Relaxed structures: P4/nmm BaHBr(101) on P63/mmc MoSe2(0001)

3 cells of BaHBr(101) on 12 of MoSe2(0001), with [1-1-1] along [11-20]; the film is strained by +2.2% and −4.6% in the plane and +1.1% along its normal. The learned potential PET-MAD placed the film on the substrate, for up to three pairs of terminations. DFT then relaxed up to 6 Å on each side of the interface, with the rest of the substrate held and the rest of the film rigid, and the same atoms of each slab alone.

The interface (30 Ba, 30 Br, 30 H, 48 Mo and 96 Se atoms), relaxed in r2SCAN+rVV10:
234
Lattice="-9.9299 0 0 3.31 -11.466 0 0 0 57.6" pbc="T T F"
Se -4.96 -10.511 6.634
Se -1.65 -10.511 6.634
Se 1.66 -10.511 6.634
Se -6.615 -7.644 6.634
Se -3.305 -7.644 6.634
Se 0.005 -7.644 6.634
Se -8.27 -4.778 6.634
Se -4.96 -4.778 6.634
Se -1.65 -4.778 6.634
Se -6.615 -1.911 6.634
Se -3.305 -1.911 6.634
Se 0.005 -1.911 6.634
Mo -6.617 -9.556 8.288
Mo -3.307 -9.556 8.288
Mo 0.003 -9.556 8.288
Mo -4.962 -6.689 8.288
Mo -1.652 -6.689 8.288
Mo 1.658 -6.689 8.288
Mo -6.617 -3.823 8.288
Mo -3.307 -3.823 8.288
Mo 0.003 -3.823 8.288
Mo -8.272 -0.956 8.288
Mo -4.962 -0.956 8.288
Mo -1.652 -0.956 8.288
Se -4.962 -10.512 9.937
Se -1.653 -10.512 9.937
Se 1.657 -10.512 9.937
Se -6.618 -7.646 9.937
Se -3.308 -7.646 9.937
Se 0.002 -7.646 9.937
Se -8.273 -4.779 9.937
Se -4.962 -4.779 9.937
Se -1.653 -4.779 9.937
Se -6.617 -1.913 9.937
Se -3.307 -1.913 9.937
Se 0.002 -1.913 9.937
Se -6.62 -9.555 13.222
Se -3.31 -9.555 13.222
Se 0 -9.555 13.222
Se -4.965 -6.688 13.222
Se -1.655 -6.688 13.222
Se 1.655 -6.688 13.222
Se -6.62 -3.822 13.222
Se -3.31 -3.822 13.222
Se 0 -3.822 13.222
Se -8.275 -0.956 13.222
Se -4.965 -0.956 13.222
Se -1.655 -0.956 13.222
Mo -4.965 -10.51 14.881
Mo -1.655 -10.51 14.881
Mo 1.655 -10.51 14.881
Mo -6.62 -7.644 14.881
Mo -3.31 -7.644 14.881
Mo 0 -7.644 14.881
Mo -8.275 -4.777 14.881
Mo -4.965 -4.777 14.881
Mo -1.655 -4.777 14.881
Mo -6.62 -1.911 14.881
Mo -3.31 -1.911 14.881
Mo 0 -1.911 14.881
Se -6.62 -9.555 16.541
Se -3.31 -9.555 16.541
Se 0 -9.555 16.541
Se -4.965 -6.688 16.541
Se -1.655 -6.688 16.541
Se 1.655 -6.688 16.541
Se -6.62 -3.822 16.541
Se -3.31 -3.822 16.541
Se 0 -3.822 16.541
Se -8.275 -0.956 16.541
Se -4.965 -0.956 16.541
Se -1.655 -0.956 16.541
Se -4.965 -10.51 19.785
Se -1.655 -10.51 19.785
Se 1.655 -10.51 19.785
Se -6.62 -7.644 19.785
Se -3.31 -7.644 19.785
Se 0 -7.644 19.785
Se -8.275 -4.777 19.785
Se -4.965 -4.777 19.785
Se -1.655 -4.777 19.785
Se -6.62 -1.911 19.785
Se -3.31 -1.911 19.785
Se 0 -1.911 19.785
Mo -6.62 -9.555 21.444
Mo -3.31 -9.555 21.444
Mo 0 -9.555 21.444
Mo -4.965 -6.688 21.444
Mo -1.655 -6.688 21.444
Mo 1.655 -6.688 21.444
Mo -6.62 -3.822 21.444
Mo -3.31 -3.822 21.444
Mo 0 -3.822 21.444
Mo -8.275 -0.956 21.444
Mo -4.965 -0.956 21.444
Mo -1.655 -0.956 21.444
Se -4.965 -10.51 23.104
Se -1.655 -10.51 23.104
Se 1.655 -10.51 23.104
Se -6.62 -7.644 23.104
Se -3.31 -7.644 23.104
Se 0 -7.644 23.104
Se -8.275 -4.777 23.104
Se -4.965 -4.777 23.104
Se -1.655 -4.777 23.104
Se -6.62 -1.911 23.104
Se -3.31 -1.911 23.104
Se 0 -1.911 23.104
Se -6.613 -9.549 26.329
Se -3.304 -9.54 26.316
Se 0.018 -9.549 26.322
Se -4.952 -6.684 26.342
Se -1.644 -6.681 26.339
Se 1.668 -6.694 26.325
Se -6.603 -3.834 26.308
Se -3.302 -3.821 26.35
Se -0.005 -3.822 26.326
Se -4.942 -0.955 26.306
Se -1.653 -0.953 26.337
Se -8.286 -0.947 26.303
Mo -6.625 -1.903 27.934
Mo -4.95 -10.511 27.971
Mo -1.652 -10.505 27.958
Mo 1.665 -10.506 27.99
Mo -6.61 -7.643 27.991
Mo -3.294 -7.644 27.991
Mo 0.013 -7.642 27.986
Mo -8.269 -4.773 27.964
Mo -4.96 -4.775 28.001
Mo -1.644 -4.777 28.002
Mo -3.305 -1.906 27.999
Mo 0.01 -1.91 27.98
Se -6.589 -9.565 29.631
Se -3.297 -9.561 29.641
Se -0.01 -9.563 29.631
Se -4.949 -6.699 29.649
Se 1.664 -6.67 29.637
Se -6.632 -3.785 29.601
Se 0.023 -3.82 29.643
Se -8.259 -0.956 29.628
Se -1.634 -0.951 29.646
Se -4.998 -0.947 29.595
Se -1.636 -6.693 29.654
Se -3.305 -3.817 29.665
Br 1.746 -8.753 32.591
Br -5.957 -4.98 32.643
Br -3.704 -1.125 32.65
H -5.063 -10.477 32.943
H -2.881 -6.659 32.982
H -0.659 -2.82 32.997
Ba -5.162 -7.909 33.629
Ba -2.958 -4.077 33.632
Ba -0.737 -0.245 33.629
Ba -0.831 -7.707 34.193
Ba -8.549 -3.887 34.197
Ba -6.331 -0.066 34.183
H -2.98 -9.049 34.788
H -0.776 -5.22 34.786
H -8.487 -1.396 34.785
Br -0.052 -10.531 35.619
Br -7.783 -6.721 35.617
Br -5.569 -2.893 35.615
Br -5.986 -9.95 36.184
Br -3.782 -6.132 36.188
Br -1.569 -2.303 36.189
H -0.852 -7.642 36.849
H -8.572 -3.821 36.848
H -6.366 0 36.84
Ba -3.002 -8.988 37.595
Ba -0.797 -5.164 37.597
Ba -8.518 -1.342 37.596
Ba 1.299 -8.774 38.044
Ba -6.424 -4.952 38.044
Ba -4.217 -1.13 38.044
H -0.872 -10.102 38.806
H 1.334 -6.28 38.806
H -6.389 -2.458 38.806
Br -5.632 -7.814 39.412
Br -3.425 -3.992 39.412
Br -1.218 -0.17 39.412
Br -3.885 -11.017 40.134
Br -1.678 -7.195 40.134
Br 0.528 -3.373 40.134
H 1.29 -8.722 40.744
H -6.433 -4.9 40.744
H -4.227 -1.078 40.744
Ba -0.886 -10.055 41.503
Ba 1.32 -6.233 41.503
Ba -6.403 -2.411 41.503
Ba -6.508 -9.824 41.933
Ba -4.301 -6.002 41.933
Ba -2.095 -2.18 41.933
H 1.25 -11.153 42.695
H -6.473 -7.331 42.695
H -4.266 -3.509 42.695
Br -3.509 -8.864 43.3
Br -1.302 -5.042 43.3
Br -9.026 -1.22 43.3
Br 0.444 -8.245 44.023
Br -7.279 -4.423 44.023
Br -5.072 -0.601 44.023
H -6.517 -9.773 44.632
H -4.311 -5.951 44.632
H -2.104 -2.129 44.632
Ba 1.236 -11.105 45.392
Ba -6.487 -7.283 45.392
Ba -4.28 -3.461 45.392
Ba -4.386 -10.875 45.822
Ba -2.179 -7.053 45.822
Ba 0.028 -3.231 45.822
H -4.345 -8.396 46.58
H -2.138 -4.574 46.58
H 0.068 -0.752 46.58
Br -1.403 -9.928 47.217
Br 0.803 -6.106 47.217
Br -6.92 -2.284 47.217
Br 2.586 -9.325 47.838
Br -5.138 -5.503 47.838
Br -2.931 -1.681 47.838
H -4.418 -10.842 48.624
H -2.211 -7.02 48.624
H -0.004 -3.198 48.624
Ba -4.383 -8.347 49.252
Ba -2.176 -4.525 49.252
Ba 0.031 -0.703 49.252
Ba 0.013 -8.197 49.79
Ba -7.71 -4.375 49.79
Ba -5.503 -0.553 49.79
H -2.299 -9.45 50.438
H -0.092 -5.628 50.438
H -7.816 -1.806 50.438
Br 0.797 -11.117 51.034
Br -6.926 -7.295 51.034
Br -4.72 -3.473 51.034

The strained slab of P4/nmm BaHBr(101) alone (30 Ba, 30 Br and 30 H atoms), relaxed in r2SCAN+rVV10:
90
Lattice="-9.9299 0 0 3.31 -11.466 0 0 0 32" pbc="T T F"
Br 1.716 -8.735 6.7
Br -6.007 -4.913 6.699
Br -3.8 -1.091 6.699
H -5.104 -10.429 7.288
H -2.897 -6.607 7.288
H -0.691 -2.785 7.29
Ba -5.235 -7.835 7.929
Ba -3.029 -4.013 7.929
Ba -0.822 -0.191 7.929
Ba -0.828 -7.69 8.466
Ba -8.551 -3.868 8.466
Ba -6.345 -0.046 8.466
H -2.999 -9.019 9.077
H -0.792 -5.196 9.077
H -8.515 -1.374 9.076
Br -0.076 -10.535 9.879
Br -7.799 -6.713 9.879
Br -5.591 -2.891 9.879
Br -6.019 -9.928 10.49
Br -3.812 -6.107 10.49
Br -1.605 -2.285 10.49
H -3.07 -11.459 11.131
H -0.863 -7.637 11.131
H -8.586 -3.815 11.131
Ba -3.029 -8.973 11.884
Ba -0.822 -5.151 11.884
Ba -8.546 -1.329 11.884
Ba 1.275 -8.769 12.333
Ba -6.449 -4.947 12.333
Ba -4.242 -1.125 12.333
H -0.897 -10.097 13.095
H 1.31 -6.275 13.095
H -6.413 -2.453 13.095
Br -5.656 -7.809 13.701
Br -3.45 -3.987 13.701
Br -1.243 -0.165 13.701
Br -3.909 -11.012 14.423
Br -1.703 -7.19 14.423
Br 0.504 -3.368 14.423
H 1.265 -8.717 15.033
H -6.458 -4.895 15.033
H -4.251 -1.073 15.033
Ba -0.911 -10.05 15.792
Ba 1.296 -6.228 15.792
Ba -6.427 -2.405 15.792
Ba -6.533 -9.819 16.222
Ba -4.326 -5.997 16.222
Ba -2.119 -2.175 16.222
H 1.226 -11.148 16.984
H -6.497 -7.326 16.984
H -4.291 -3.504 16.984
Br -3.534 -8.859 17.59
Br -1.327 -5.037 17.59
Br -9.05 -1.215 17.59
Br 0.42 -8.24 18.312
Br -7.303 -4.418 18.312
Br -5.097 -0.596 18.312
H -6.542 -9.768 18.922
H -4.335 -5.946 18.922
H -2.129 -2.124 18.922
Ba 1.212 -11.1 19.681
Ba -6.511 -7.278 19.681
Ba -4.305 -3.456 19.681
Ba -4.41 -10.87 20.111
Ba -2.203 -7.047 20.111
Ba 0.003 -3.225 20.111
H -4.37 -8.39 20.869
H -2.163 -4.568 20.869
H 0.044 -0.746 20.869
Br -1.428 -9.923 21.506
Br 0.779 -6.101 21.506
Br -6.944 -2.279 21.506
Br 2.561 -9.32 22.127
Br -5.162 -5.498 22.127
Br -2.955 -1.676 22.127
H -4.442 -10.836 22.914
H -2.235 -7.014 22.914
H -0.029 -3.192 22.914
Ba -4.407 -8.342 23.541
Ba -2.201 -4.52 23.541
Ba 0.006 -0.698 23.541
Ba -0.011 -8.192 24.079
Ba -7.734 -4.37 24.079
Ba -5.528 -0.548 24.079
H -2.323 -9.445 24.727
H -0.117 -5.623 24.727
H -7.84 -1.801 24.727
Br 0.772 -11.112 25.323
Br -6.951 -7.29 25.323
Br -4.744 -3.468 25.323
